Relaxed structures: Fm-3m NaF(100) on P213 RuSi(110)

6 cells of NaF(100) on 2 of RuSi(110), with [011] along [1-10]; the film is strained by +3.4% and −2.5% in the plane and +0.1% along its normal. The learned potential PET-MAD placed the film on the substrate, for up to three pairs of terminations. DFT then relaxed up to 6 Å on each side of the interface, with the rest of the substrate held and the rest of the film rigid, and the same atoms of each slab alone.

The interface (48 F, 48 Na, 56 Ru and 56 Si atoms), relaxed in r2SCAN+rVV10:
208
Lattice="0 6.6485 0 -9.4023 0 0 0 0 53.76" pbc="T T F"
Si -6.559 3.233 6.534
Si -1.858 3.233 6.534
Ru -8.878 2.634 7.057
Ru -4.176 2.634 7.057
Si -7.508 0.644 7.206
Si -2.806 0.644 7.206
Ru -5.184 0.105 7.804
Ru -0.482 0.105 7.804
Ru -7.497 4.997 7.929
Ru -2.796 4.997 7.929
Si -5.087 4.452 8.471
Si -0.386 4.452 8.471
Ru -6.482 2.418 8.744
Ru -1.78 2.418 8.744
Si -8.963 1.733 9.271
Si -4.262 1.733 9.271
Si -6.613 6.608 9.72
Si -1.912 6.608 9.72
Si -7.447 3.952 10.312
Si -2.746 3.952 10.312
Ru -8.857 5.855 10.316
Ru -4.156 5.855 10.316
Ru -5.256 3.335 11.128
Ru -0.555 3.335 11.128
Ru -7.604 1.663 11.203
Ru -2.903 1.663 11.203
Si -5.114 1.078 11.975
Si -0.413 1.078 11.975
Ru -6.487 5.785 11.975
Ru -1.786 5.785 11.975
Si -8.99 4.986 12.559
Si -4.288 4.986 12.559
Si -6.639 3.324 13.053
Si -1.938 3.324 13.053
Si -7.465 0.584 13.637
Si -2.763 0.584 13.637
Ru -8.838 2.525 13.637
Ru -4.136 2.525 13.637
Ru -5.266 0 14.436
Ru -0.565 0 14.436
Ru -7.616 4.986 14.5
Ru -2.915 4.986 14.5
Ru -6.487 2.461 15.299
Ru -1.786 2.461 15.299
Si -5.114 4.403 15.299
Si -0.413 4.403 15.299
Si -8.99 1.662 15.883
Si -4.288 1.662 15.883
Si -6.639 0 16.377
Si -1.938 0 16.377
Si -7.465 3.908 16.961
Si -2.763 3.908 16.961
Ru -8.838 5.85 16.961
Ru -4.136 5.85 16.961
Ru -7.616 1.662 17.825
Ru -2.915 1.662 17.825
Ru -5.266 3.324 17.76
Ru -0.565 3.324 17.76
Si -5.114 1.078 18.623
Si -0.413 1.078 18.623
Ru -6.487 5.785 18.623
Ru -1.786 5.785 18.623
Si -8.99 4.986 19.207
Si -4.288 4.986 19.207
Si -6.639 3.324 19.702
Si -1.938 3.324 19.702
Si -7.465 0.584 20.285
Si -2.763 0.584 20.285
Ru -8.838 2.525 20.285
Ru -4.136 2.525 20.285
Ru -5.266 0 21.084
Ru -0.565 0 21.084
Ru -7.616 4.986 21.149
Ru -2.915 4.986 21.149
Ru -6.487 2.461 21.948
Ru -1.786 2.461 21.948
Si -5.114 4.403 21.948
Si -0.413 4.403 21.948
Si -8.99 1.662 22.531
Si -4.288 1.662 22.531
Si -6.639 0 23.026
Si -1.938 0 23.026
Si -7.465 3.908 23.61
Si -2.763 3.908 23.61
Ru -8.838 5.85 23.61
Ru -4.136 5.85 23.61
Ru -7.608 1.656 24.434
Ru -5.25 3.312 24.412
Ru -0.568 3.332 24.368
Ru -2.907 1.654 24.462
Si -0.407 1.03 25.236
Si -5.081 1.028 25.31
Ru -6.501 5.778 25.258
Ru -1.81 5.781 25.269
Si -8.988 4.997 25.875
Si -4.279 4.992 25.891
Si -6.64 3.291 26.297
Si -1.922 3.274 26.303
Ru -8.84 2.514 26.797
Ru -4.103 2.482 26.953
Si -7.446 0.54 27.066
Si -2.752 0.515 27.186
Ru -0.463 6.633 27.644
Ru -5.192 6.565 27.689
Ru -7.58 4.901 27.761
Ru -2.844 4.868 27.783
Ru -6.572 2.434 28.49
Ru -1.664 2.457 28.466
Si -5.162 4.332 28.481
Si -0.441 4.415 28.498
Si -8.832 1.693 29.004
Si -4.537 1.597 29.122
F -3.931 1.601 30.723
Na -6.012 6.449 31.417
Na -2.624 6.47 31.549
Na -6.02 3.34 31.596
Na -2.623 3.372 31.593
Na -9.002 3.231 31.719
F -4.315 4.91 31.68
Na -9.014 6.588 31.695
F -1.225 1.593 31.765
F -7.517 4.918 31.774
F -1.112 4.921 31.793
F -7.362 1.551 31.856
F -5.86 3.23 33.944
F -2.796 3.225 33.929
Na -4.333 4.917 33.936
F -2.791 6.597 33.922
Na -7.455 1.571 34.026
Na -1.19 1.585 33.991
F -9.026 3.242 34.03
Na -7.46 4.923 33.992
Na -1.186 4.913 34.007
F -9.037 6.577 34.034
F -5.855 6.585 33.951
Na -4.335 1.579 34.071
F -7.462 1.584 36.294
F -4.341 1.585 36.292
F -1.221 1.585 36.279
Na -9.04 3.245 36.283
Na -5.908 3.254 36.269
Na -2.774 3.251 36.266
F -7.468 4.909 36.281
F -4.337 4.909 36.257
F -1.217 4.909 36.281
Na -9.042 6.573 36.286
Na -5.906 6.563 36.271
Na -2.773 6.567 36.265
Na -7.484 1.585 38.563
Na -4.35 1.585 38.563
Na -1.216 1.585 38.563
F -9.051 3.247 38.563
F -5.917 3.247 38.563
F -2.783 3.247 38.563
Na -7.484 4.909 38.563
Na -4.35 4.909 38.563
Na -1.216 4.909 38.563
F -9.051 6.571 38.563
F -5.917 6.571 38.563
F -2.783 6.571 38.563
F -7.484 1.585 40.837
F -4.35 1.585 40.837
F -1.216 1.585 40.837
Na -9.051 3.247 40.837
Na -5.917 3.247 40.837
Na -2.783 3.247 40.837
F -7.484 4.909 40.837
F -4.35 4.909 40.837
F -1.216 4.909 40.837
Na -9.051 6.571 40.837
Na -5.917 6.571 40.837
Na -2.783 6.571 40.837
Na -7.484 1.585 43.111
Na -4.35 1.585 43.111
Na -1.216 1.585 43.111
F -9.051 3.247 43.111
F -5.917 3.247 43.111
F -2.783 3.247 43.111
Na -7.484 4.909 43.111
Na -4.35 4.909 43.111
Na -1.216 4.909 43.111
F -9.051 6.571 43.111
F -5.917 6.571 43.111
F -2.783 6.571 43.111
F -7.476 1.588 45.395
F -4.342 1.588 45.395
F -1.208 1.588 45.395
Na -9.045 3.25 45.4
Na -5.911 3.25 45.4
Na -2.777 3.25 45.4
F -7.476 4.912 45.395
F -4.342 4.912 45.395
F -1.208 4.912 45.395
Na -9.045 6.574 45.4
Na -5.911 6.574 45.4
Na -2.777 6.574 45.4
Na -7.484 1.582 47.67
Na -4.349 1.582 47.67
Na -1.215 1.582 47.67
F -9.049 3.245 47.705
F -5.915 3.245 47.705
F -2.781 3.245 47.705
Na -7.484 4.906 47.67
Na -4.349 4.906 47.67
Na -1.215 4.906 47.67
F -9.049 6.569 47.705
F -5.915 6.569 47.705
F -2.781 6.569 47.705

The strained slab of Fm-3m NaF(100) alone (48 F and 48 Na atoms), relaxed in r2SCAN+rVV10:
96
Lattice="0 6.6485 0 -9.4023 0 0 0 0 30.24" pbc="T T F"
Na -6.362 0.063 7.14
Na -3.228 0.061 7.142
Na -0.096 0.062 7.142
F -7.93 1.724 7.124
F -4.795 1.724 7.123
F -1.661 1.724 7.124
Na -6.363 3.385 7.14
Na -3.229 3.387 7.14
Na -0.095 3.385 7.142
F -7.929 5.048 7.125
F -4.796 5.048 7.124
F -1.661 5.048 7.126
F -6.362 0.063 9.419
F -3.229 0.063 9.421
F -0.095 0.063 9.421
Na -7.929 1.724 9.416
Na -4.796 1.724 9.416
Na -1.663 1.725 9.416
F -6.362 3.386 9.42
F -3.229 3.387 9.42
F -0.094 3.387 9.421
Na -7.93 5.049 9.416
Na -4.797 5.049 9.415
Na -1.662 5.049 9.421
Na -6.364 0.063 11.704
Na -3.23 0.063 11.706
Na -0.095 0.064 11.706
F -7.93 1.726 11.705
F -4.796 1.726 11.705
F -1.662 1.726 11.705
Na -6.364 3.388 11.705
Na -3.23 3.388 11.705
Na -0.095 3.387 11.707
F -7.93 5.05 11.705
F -4.796 5.05 11.705
F -1.662 5.05 11.706
F -6.364 0.065 13.99
F -3.23 0.065 13.99
F -0.095 0.065 13.99
Na -7.931 1.727 13.99
Na -4.797 1.727 13.99
Na -1.662 1.727 13.99
F -6.364 3.389 13.99
F -3.23 3.389 13.99
F -0.095 3.389 13.99
Na -7.931 5.051 13.99
Na -4.797 5.051 13.99
Na -1.662 5.051 13.99
Na -6.364 0.065 16.264
Na -3.23 0.065 16.264
Na -0.095 0.065 16.264
F -7.931 1.727 16.264
F -4.797 1.727 16.264
F -1.662 1.727 16.264
Na -6.364 3.389 16.264
Na -3.23 3.389 16.264
Na -0.095 3.389 16.264
F -7.931 5.051 16.264
F -4.797 5.051 16.264
F -1.662 5.051 16.264
F -6.364 0.065 18.538
F -3.23 0.065 18.538
F -0.095 0.065 18.538
Na -7.931 1.727 18.538
Na -4.797 1.727 18.538
Na -1.662 1.727 18.538
F -6.364 3.389 18.538
F -3.23 3.389 18.538
F -0.095 3.389 18.538
Na -7.931 5.051 18.538
Na -4.797 5.051 18.538
Na -1.662 5.051 18.538
Na -6.357 0.068 20.828
Na -3.223 0.068 20.828
Na -0.089 0.068 20.828
F -7.923 1.73 20.823
F -4.789 1.73 20.823
F -1.655 1.73 20.823
Na -6.357 3.392 20.828
Na -3.223 3.392 20.828
Na -0.089 3.392 20.828
F -7.923 5.054 20.823
F -4.789 5.054 20.823
F -1.655 5.054 20.823
F -6.362 0.063 23.133
F -3.228 0.063 23.133
F -0.094 0.063 23.133
Na -7.93 1.724 23.098
Na -4.796 1.724 23.098
Na -1.662 1.724 23.098
F -6.362 3.387 23.133
F -3.228 3.387 23.133
F -0.094 3.387 23.133
Na -7.93 5.048 23.098
Na -4.796 5.048 23.098
Na -1.662 5.048 23.098
